Computed properties of Mg2GePBr3 (P4/mmm)

Mg2GePBr3 was modelled from Mg2SnPCl3 (P4/mmm; itself a randomly generated crystal) by replacing Cl by Br, then replacing Sn by Ge.

The geometry is from LDA (Quantum ESPRESSO, 60 Ry cutoff) under symmetry constraints. Values from the machine-learned potential PET-OMAD-S and PBEsol (GPAW) follow a separate relaxation.

Computing times, on virtual CPUs of a shared server
Method | k-points | One run
LDA (Quantum ESPRESSO) | 6×6×6 | 1.7 min on 4 CPUs
PBEsol (GPAW) | 6×6×6 | not given
LAK (VASP) | 6×6×6 | not given
PET-OMAD-S | n/a | under 1 s on 1 CPU
One run is the wall time to compute the 7-atom cell from scratch, at fixed geometry with those k-points, plus any analysis of its bands, orbitals and charges, which differs between methods.

A machine-learned potential finds that this structure, once disturbed, distorts and gains at least 20 meV per atom. The density of states is a broadened average over interpolated bands, and can be 20% or more from the value at the Fermi level itself. The orbitals' densities at the program's own Fermi level add up to more than the LDA density of states. Two such values in three are over 10% too low, and some by half. The formation energy's elemental references include the Br2 molecule and orthorhombic P.

data_Mg2GePBr3
_symmetry_space_group_name_H-M 'P4/mmm'
_symmetry_Int_Tables_number 123
_cell_length_a 5.402
_cell_length_b 5.402
_cell_length_c 5.332
_cell_angle_alpha 90
_cell_angle_beta 90
_cell_angle_gamma 90
loop_
_atom_site_label
_atom_site_fract_x
_atom_site_fract_y
_atom_site_fract_z
Mg1 0 0.5 0
P1 0.5 0.5 0
Br1 0 0.5 0.5
Br2 0 0 0
Ge1 0.5 0.5 0.5

At 0 K, PET-OMAD-S finds it unstable, with imaginary vibration at the zone centre (down to 97i cm⁻¹).

Method | Formation energy (eV/atom) | Volume per atom (Å³) | Bulk modulus (GPa) | Density of states at E_F (states/eV per atom)
LDA | −1.003 | 22.23 | n/a | 0.12
PET-OMAD-S | −0.894 | 22.85 | 50 | n/a
PBEsol | −0.898 | 22.97 | n/a | 0.12

It has no band gap in LDA, and the states at the Fermi level are mainly P p and Ge p.